Relaxed structures from a DFT study of P on Ga's site at the As core of the 90° Shockley partial in GaAs (F-43m)

They can include metastable forms and reference structures, such as a clean host or a free molecule. Learned potentials proposed many of the starting structures, and made any amorphous part.

The defect in the dipole's cell (As288Ga287P, charge +2), relaxed in r2SCAN:
576
Lattice="19.6274 -19.6999 0.0151 21.968 19.6999 -0.0305 0 0 16.0337" pbc="T T T"
Ga 22.723 -16.002 0.011
As 15.684 -13.528 0.009
As 22.622 -13.543 0.008
Ga 18.007 -12.707 0.01
As 10.984 -10.253 0.02
As 17.975 -10.247 0.006
As 24.872 -10.243 0.004
Ga 27.17 -9.456 0.006
Ga 20.293 -9.432 0.005
As 27.191 -7.003 0.02
Ga 29.458 -6.166 0.04
Ga 8.598 -6.118 0.017
Ga 15.706 -6.136 0
Ga 22.657 -6.145 -0.002
As 36.232 -3.79 -0.008
As 8.504 -3.662 0.017
As 22.758 -3.687 0
As 29.572 -3.73 0.037
Ga 3.812 -2.869 0.014
Ga 18.186 -2.863 0.001
Ga 25.065 -2.848 0.011
As 18.53 -0.42 0.002
Ga 1.107 0.414 0.021
As 35.449 2.829 0.001
As 21.137 2.875 -0.003
As 14.358 3.001 -0.007
Ga 16.639 3.749 0.001
Ga 23.466 3.713 -0.006
Ga 37.763 3.715 -0.014
As 30.605 6.098 0.027
As 16.71 6.186 0.008
As 23.58 6.165 -0.002
Ga 19.004 6.991 -0.001
Ga 25.911 6.975 0.001
Ga 32.942 6.959 -0.002
As 19.023 9.438 0.005
As 25.948 9.435 -0.002
Ga 14.431 10.201 0.021
Ga 21.322 10.265 -0.005
Ga 28.275 10.259 0.01
As 21.279 12.72 -0.008
As 28.247 12.723 -0.006
Ga 16.675 13.47 -0.02
Ga 23.585 13.543 -0.012
As 23.474 15.997 -0.023
Ga 18.858 16.803 -0.02
As 3.446 -0.418 0.077
Ga 7.907 0.39 0.058
Ga 30.588 3.613 0.079
As 14.374 12.641 0.059
Ga 31.884 -2.999 0.231
Ga 13.886 0.617 0.27
As 32.431 -0.617 0.724
Ga 11.642 0.603 1.303
As 34.723 -0.61 1.743
Ga 12.183 -6.05 1.943
As 12.242 -3.568 1.852
Ga 24.316 0.436 1.937
As 10.969 2.927 1.895
Ga 8.697 6.995 1.948
As 16.984 -16.814 2.01
Ga 19.29 -15.985 2.015
As 19.171 -13.533 2.012
As 26.042 -13.514 1.99
Ga 14.478 -12.74 2.015
Ga 21.475 -12.718 2.01
As 14.471 -10.259 2.008
As 21.438 -10.261 2.007
As 28.302 -10.269 1.995
Ga 30.603 -9.514 2.004
Ga 9.821 -9.389 2.029
Ga 16.806 -9.43 2.013
Ga 23.734 -9.437 2.011
As 30.606 -7.084 1.994
As 16.849 -6.962 2.016
As 23.766 -6.983 2.008
As 9.833 -6.898 2.016
Ga 26.058 -6.165 2.02
Ga 19.185 -6.148 2.008
As 5.025 -3.673 2.026
As 19.304 -3.689 2.016
As 26.162 -3.713 2.003
Ga 35.113 -3.025 2.01
Ga 21.634 -2.852 2.004
Ga 28.457 -2.917 2.034
Ga 14.682 -2.806 1.98
As 28.79 -0.47 1.95
As 21.967 -0.406 1.984
Ga 17.497 0.414 2.033
Ga 39.276 0.435 1.97
As 4.236 2.867 1.999
As 17.713 2.872 2.006
As 24.634 2.877 1.986
Ga 34.164 3.581 2.007
Ga 6.49 3.742 1.96
Ga 20.015 3.702 2.005
Ga 27.007 3.668 1.994
Ga 13.205 3.826 1.964
As 27.091 6.135 1.997
As 34.105 6.078 1.994
As 20.125 6.157 2.005
As 13.261 6.253 1.994
Ga 29.439 6.942 2.038
Ga 15.57 6.984 2.008
Ga 22.433 6.989 2.003
As 15.574 9.423 2.025
As 22.47 9.446 2.003
As 29.466 9.428 2.013
Ga 17.867 10.243 2.006
Ga 24.787 10.269 2.002
As 17.814 12.69 2.001
As 24.759 12.729 1.997
Ga 20.108 13.526 1.992
Ga 27.08 13.566 2.002
As 20.005 15.978 1.984
Ga 22.288 16.815 1.98
As 21.957 19.272 1.984
Ga 32.887 -6.294 2.118
Ga 7.346 -2.797 2.063
As 15.208 -0.394 2.062
Ga 4.647 0.417 2.065
As 31.712 2.776 2.136
As 32.86 -3.868 2.245
As 7.03 -0.343 2.202
Ga 31.034 0.409 2.452
As 11.754 -0.363 3.632
Ga 11.191 -2.753 3.912
As 38.078 -0.427 3.912
Ga 27.64 0.417 3.903
Ga 35.702 0.425 3.88
Ga 9.855 3.791 3.923
As 9.844 6.226 3.942
As 20.439 -16.826 4.017
Ga 22.731 -16.001 4.02
As 15.68 -13.54 4.014
As 22.616 -13.549 4.014
Ga 18.003 -12.716 4.014
Ga 24.904 -12.732 4.007
As 10.987 -10.26 4.026
As 17.973 -10.258 4.013
As 24.86 -10.283 4.008
Ga 27.148 -9.487 3.999
Ga 13.311 -9.385 4.005
Ga 20.289 -9.44 4.011
As 27.156 -7.051 4.006
As 20.328 -6.983 4.01
As 13.332 -6.897 3.983
Ga 29.456 -6.328 4.012
Ga 15.69 -6.106 4.02
Ga 22.632 -6.148 4.008
Ga 8.676 -6.004 4.027
As 29.466 -3.917 4.002
As 36.239 -3.764 4.032
As 22.756 -3.694 4.003
As 15.78 -3.64 4.03
As 8.7 -3.496 4.03
Ga 3.785 -2.882 4.018
Ga 25.061 -2.864 3.999
Ga 18.158 -2.846 4.018
As 3.442 -0.426 4.017
As 25.344 -0.416 3.974
Ga 1.127 0.419 3.994
Ga 14.048 0.403 4.047
Ga 20.866 0.425 4.024
As 28.15 2.832 4.023
As 14.278 2.883 3.956
As 21.152 2.874 4.003
As 35.421 2.863 3.995
As 7.572 2.992 3.989
Ga 16.574 3.687 4.002
Ga 23.482 3.707 3.996
Ga 37.761 3.704 3.977
As 16.674 6.144 4.013
As 23.595 6.166 4
Ga 32.946 6.949 4.008
Ga 12.129 7.015 4.003
Ga 18.975 6.965 4.006
Ga 25.928 6.983 4.001
As 12.124 9.448 4.01
As 19.003 9.418 4.008
As 25.972 9.453 4
Ga 14.435 10.194 4.039
Ga 21.304 10.252 4.005
Ga 28.304 10.298 4.009
As 21.257 12.707 4
As 28.308 12.782 3.999
Ga 16.684 13.487 4.02
Ga 23.566 13.53 3.996
As 23.454 15.984 3.987
Ga 18.856 16.823 3.98
As 18.522 -0.403 4.075
Ga 30.572 3.618 4.13
As 30.6 6.1 4.072
As 14.415 12.623 4.08
Ga 31.672 -3.031 4.242
Ga 8.068 0.601 4.288
As 31.156 -0.633 4.767
Ga 10.307 0.592 5.327
As 28.854 -0.617 5.758
As 34.782 -0.473 5.925
Ga 39.254 0.423 5.927
As 10.94 2.919 5.905
As 16.962 -16.823 6.015
Ga 19.276 -15.997 6.019
As 19.162 -13.541 6.021
As 26.04 -13.512 6.024
Ga 14.515 -12.697 6.019
Ga 21.469 -12.727 6.019
As 21.429 -10.269 6.018
As 28.304 -10.27 5.997
As 14.49 -10.231 6.006
Ga 30.598 -9.488 6.029
Ga 9.821 -9.393 6.029
Ga 16.822 -9.42 6.016
Ga 23.726 -9.447 6.006
As 16.864 -6.961 6.013
As 23.752 -6.996 6.012
As 9.832 -6.903 6.028
Ga 26.044 -6.194 5.993
Ga 12.18 -6.052 6.006
Ga 19.196 -6.148 6.018
As 26.121 -3.752 6.008
As 5 -3.703 6.014
As 19.316 -3.693 6.01
As 12.23 -3.565 6.004
Ga 28.411 -3.012 5.966
Ga 21.645 -2.857 6.008
Ga 35.087 -2.932 6.015
Ga 7.307 -2.816 6.013
As 21.985 -0.413 6.018
Ga 24.298 0.447 5.996
As 4.232 2.872 6.012
As 17.692 2.868 6.009
As 24.618 2.887 6.009
Ga 6.496 3.745 6.018
Ga 13.224 3.719 5.974
Ga 20.008 3.69 6.003
Ga 26.975 3.695 6.005
Ga 34.242 3.699 6.037
As 20.12 6.149 6.007
As 13.248 6.178 5.998
As 27.08 6.154 6.016
As 34.16 6.158 6.011
Ga 8.702 6.986 5.96
Ga 15.549 6.959 6.02
Ga 22.432 6.978 6.003
Ga 29.423 6.972 6.049
As 15.567 9.405 6.042
As 22.467 9.435 6.005
As 29.46 9.448 6.022
Ga 17.864 10.224 6.015
Ga 24.784 10.254 6.003
As 17.82 12.67 6.019
As 24.749 12.713 5.997
Ga 20.107 13.531 6.006
Ga 27.067 13.543 5.995
As 20.004 15.988 5.989
Ga 22.29 16.825 5.99
As 21.975 19.284 5.964
As 30.604 -7.057 6.055
Ga 32.896 -6.281 6.091
Ga 14.639 -2.778 6.055
As 6.749 -0.406 6.094
Ga 4.469 0.408 6.054
Ga 17.32 0.422 6.07
As 31.913 2.831 6.15
As 32.873 -3.852 6.165
As 14.929 -0.327 6.195
Ga 32.56 0.456 6.447
As 10.197 -0.392 7.636
Ga 10.815 -2.779 7.912
As 25.501 -0.413 7.939
Ga 27.896 0.407 7.897
Ga 35.938 0.4 7.88
Ga 9.872 3.758 7.924
As 20.432 -16.826 8.026
Ga 22.723 -16.002 8.026
As 15.685 -13.527 8.027
As 22.622 -13.542 8.023
Ga 18.008 -12.706 8.028
Ga 24.902 -12.691 8.013
As 10.984 -10.252 8.038
As 17.976 -10.246 8.026
As 24.872 -10.243 8.012
Ga 27.169 -9.455 7.99
Ga 13.318 -9.414 8.014
Ga 20.294 -9.431 8.024
As 20.342 -6.972 8.031
As 27.19 -7.002 7.998
As 13.359 -6.942 7.99
Ga 29.458 -6.165 8.017
Ga 8.598 -6.118 8.033
Ga 15.707 -6.136 8.017
Ga 22.658 -6.144 8.025
As 36.227 -3.789 8.004
As 8.504 -3.662 8.033
As 15.831 -3.68 8.011
As 22.76 -3.686 8.02
As 29.573 -3.729 8.007
Ga 3.812 -2.869 8.03
Ga 18.186 -2.863 8.017
Ga 25.067 -2.845 7.994
As 18.53 -0.42 8.016
As 38.229 -0.434 7.965
Ga 1.107 0.414 8.037
Ga 20.846 0.429 7.999
As 28.188 2.845 7.989
As 35.451 2.831 8.018
As 7.628 2.874 7.998
As 21.137 2.875 8.012
As 14.357 3.001 8.005
Ga 16.639 3.749 8.015
Ga 23.466 3.713 8.009
Ga 37.765 3.717 8.004
As 30.604 6.102 8.048
As 9.839 6.198 7.958
As 16.71 6.186 8.02
As 23.58 6.165 8.013
Ga 12.127 6.988 8.004
Ga 19.004 6.991 8.014
Ga 25.911 6.975 8.018
Ga 32.942 6.961 8.016
As 12.121 9.442 8.019
As 19.023 9.438 8.017
As 25.948 9.434 8.014
Ga 21.322 10.265 8.01
Ga 28.274 10.26 8.026
As 21.279 12.72 8.005
As 28.247 12.723 8.01
Ga 16.673 13.472 8.021
Ga 23.585 13.543 8.003
As 23.474 15.998 7.994
Ga 18.855 16.803 7.996
As 3.446 -0.418 8.094
Ga 7.907 0.39 8.074
Ga 30.588 3.618 8.102
Ga 14.429 10.203 8.051
As 14.37 12.644 8.099
Ga 31.885 -2.995 8.213
Ga 13.886 0.617 8.283
As 32.436 -0.618 8.729
Ga 11.643 0.6 9.318
As 34.725 -0.604 9.758
As 12.241 -3.569 9.868
Ga 24.313 0.436 9.947
As 10.969 2.925 9.91
As 16.988 -16.812 10.027
Ga 19.294 -15.982 10.032
As 19.176 -13.529 10.029
As 26.041 -13.513 10.003
Ga 14.477 -12.741 10.032
Ga 21.481 -12.714 10.026
As 14.471 -10.26 10.026
As 21.446 -10.256 10.026
As 28.295 -10.28 9.99
Ga 9.82 -9.389 10.046
Ga 16.805 -9.429 10.031
Ga 23.745 -9.436 10.019
As 16.846 -6.961 10.036
As 23.797 -6.981 10.042
As 9.831 -6.898 10.033
Ga 12.181 -6.051 9.96
Ga 19.181 -6.147 10.029
Ga 26.087 -6.137 9.974
As 5.025 -3.672 10.043
As 19.303 -3.687 10.034
As 26.148 -3.699 10.015
Ga 35.126 -3.015 10.024
Ga 28.443 -2.947 9.979
Ga 14.682 -2.807 9.995
Ga 21.632 -2.847 10.016
As 28.793 -0.496 9.976
As 21.964 -0.403 10.001
Ga 17.496 0.413 10.047
Ga 39.278 0.436 9.986
As 4.236 2.868 10.015
As 17.714 2.87 10.02
As 24.632 2.877 10.003
Ga 34.165 3.578 10.024
Ga 6.49 3.741 9.977
Ga 20.015 3.701 10.019
Ga 27.005 3.668 10.014
Ga 13.21 3.811 9.983
As 27.089 6.135 10.017
As 34.104 6.075 10.011
As 13.272 6.234 10.014
As 20.127 6.156 10.019
Ga 8.7 6.976 9.96
Ga 15.578 6.975 10.027
Ga 22.434 6.989 10.018
As 15.587 9.414 10.04
As 22.472 9.446 10.017
As 29.465 9.429 10.031
Ga 17.879 10.239 10.025
Ga 24.788 10.27 10.017
As 17.833 12.687 10.021
As 24.761 12.73 10.011
Ga 20.122 13.527 10.011
Ga 27.081 13.567 10.017
As 20.007 15.979 9.999
Ga 22.29 16.818 9.997
As 21.96 19.275 10.003
Ga 30.591 -9.553 10.058
As 30.572 -7.058 10.087
Ga 7.347 -2.797 10.08
As 15.208 -0.397 10.075
Ga 4.648 0.418 10.082
Ga 29.437 6.944 10.056
Ga 32.917 -6.27 10.17
As 32.863 -3.855 10.241
As 7.03 -0.343 10.219
As 31.71 2.766 10.156
Ga 31.04 0.392 10.458
As 11.755 -0.365 11.648
Ga 11.191 -2.754 11.929
As 38.08 -0.426 11.929
Ga 27.634 0.403 11.916
Ga 35.705 0.425 11.896
Ga 9.857 3.782 11.939
As 20.447 -16.817 12.034
Ga 22.74 -15.99 12.037
As 15.681 -13.539 12.031
As 22.63 -13.532 12.031
Ga 18.005 -12.715 12.031
Ga 24.924 -12.716 12.024
As 10.984 -10.263 12.043
As 17.976 -10.256 12.03
As 24.883 -10.247 12.025
Ga 27.203 -9.524 12.016
Ga 13.308 -9.386 12.022
Ga 20.293 -9.438 12.028
As 20.335 -6.98 12.027
As 27.229 -7.021 12.023
As 13.327 -6.898 12
P 29.469 -6.294 12.035
Ga 15.683 -6.106 12.037
Ga 22.64 -6.142 12.025
Ga 8.675 -6.004 12.044
As 29.466 -3.96 12.033
As 36.243 -3.764 12.047
As 22.751 -3.69 12.02
As 15.777 -3.639 12.047
As 8.7 -3.496 12.047
Ga 3.787 -2.881 12.035
Ga 25.051 -2.854 12.017
Ga 18.155 -2.844 12.034
As 3.443 -0.425 12.034
As 25.335 -0.412 11.99
Ga 1.131 0.425 12.011
Ga 20.863 0.428 12.04
As 28.148 2.82 12.041
As 14.284 2.87 11.973
As 21.15 2.876 12.02
As 35.423 2.862 12.012
As 7.572 2.991 12.006
Ga 16.578 3.68 12.018
Ga 23.479 3.708 12.012
Ga 37.764 3.705 11.994
As 16.682 6.136 12.029
As 9.845 6.22 11.959
As 23.594 6.167 12.017
Ga 32.943 6.945 12.025
Ga 12.139 6.982 12.019
Ga 18.982 6.96 12.023
Ga 25.926 6.987 12.018
As 12.149 9.42 12.026
As 19.013 9.413 12.024
As 25.971 9.455 12.017
Ga 21.312 10.251 12.022
Ga 28.303 10.299 12.026
As 21.27 12.706 12.016
As 28.307 12.783 12.016
Ga 16.715 13.49 12.036
Ga 23.575 13.531 12.013
As 23.457 15.985 12.003
Ga 18.862 16.824 11.996
As 18.519 -0.402 12.092
Ga 14.051 0.394 12.063
Ga 30.568 3.611 12.146
As 30.598 6.095 12.089
Ga 14.46 10.177 12.055
As 14.446 12.61 12.097
Ga 31.726 -3.061 12.261
Ga 8.069 0.599 12.305
As 31.149 -0.675 12.769
Ga 10.307 0.59 13.344
As 28.845 -0.657 13.759
As 34.784 -0.477 13.94
Ga 39.256 0.424 13.945
As 10.94 2.916 13.923
As 16.965 -16.821 14.032
Ga 19.279 -15.994 14.036
As 19.166 -13.538 14.037
As 26.039 -13.511 14.044
Ga 14.511 -12.702 14.035
Ga 21.474 -12.723 14.037
As 21.437 -10.265 14.033
As 28.298 -10.285 14.036
As 14.488 -10.235 14.022
Ga 30.588 -9.534 14.008
Ga 9.82 -9.394 14.046
Ga 16.819 -9.421 14.032
Ga 23.736 -9.447 14.033
As 16.859 -6.962 14.026
As 23.781 -6.996 14.012
As 30.572 -7.04 14.003
As 9.83 -6.903 14.045
Ga 12.177 -6.053 14.024
Ga 19.19 -6.147 14.03
As 5 -3.703 14.031
As 19.313 -3.692 14.026
As 26.106 -3.741 14.032
As 12.229 -3.566 14.021
Ga 21.641 -2.854 14.029
Ga 35.106 -2.931 14.037
Ga 7.307 -2.816 14.031
As 21.98 -0.411 14.035
Ga 24.291 0.449 14.017
As 4.232 2.873 14.03
As 17.693 2.866 14.029
As 24.615 2.887 14.025
Ga 6.496 3.743 14.035
Ga 13.229 3.703 13.989
Ga 20.008 3.69 14.022
Ga 26.972 3.696 14.017
As 20.121 6.148 14.027
As 34.155 6.148 14.027
As 13.259 6.158 14.011
As 27.078 6.155 14.029
Ga 15.558 6.949 14.035
Ga 8.705 6.965 13.982
Ga 22.433 6.978 14.021
As 22.469 9.435 14.024
As 29.459 9.447 14.039
Ga 17.877 10.219 14.029
Ga 24.785 10.256 14.021
As 17.841 12.666 14.03
As 24.751 12.714 14.016
Ga 20.123 13.532 14.02
Ga 27.068 13.544 14.014
As 20.008 15.989 14.006
Ga 22.293 16.827 14.005
As 21.977 19.287 13.979
Ga 32.93 -6.26 14.076
Ga 26.073 -6.17 14.074
Ga 28.399 -3.045 14.06
Ga 14.638 -2.779 14.074
As 6.749 -0.406 14.111
Ga 4.47 0.408 14.071
Ga 17.319 0.421 14.089
Ga 34.236 3.686 14.052
Ga 29.422 6.971 14.065
As 15.581 9.394 14.059
As 32.885 -3.846 14.207
As 14.928 -0.329 14.214
As 31.905 2.806 14.159
Ga 32.554 0.426 14.466
As 10.198 -0.391 15.654
Ga 10.815 -2.779 15.93
Ga 27.883 0.409 15.919
Ga 35.934 0.397 15.901
Ga 9.872 3.757 15.942
As 20.432 -16.826 16.043
Ga 24.902 -12.691 16.037
Ga 13.318 -9.414 16.031
As 20.34 -6.972 16.032
As 13.359 -6.942 16.006
As 15.83 -3.68 16.029
As 25.495 -0.416 15.956
As 38.227 -0.434 15.981
Ga 20.846 0.429 16.02
As 28.186 2.845 15.992
As 7.628 2.874 16.016
As 9.839 6.197 15.983
Ga 12.128 6.986 15.997
As 12.122 9.439 16.009
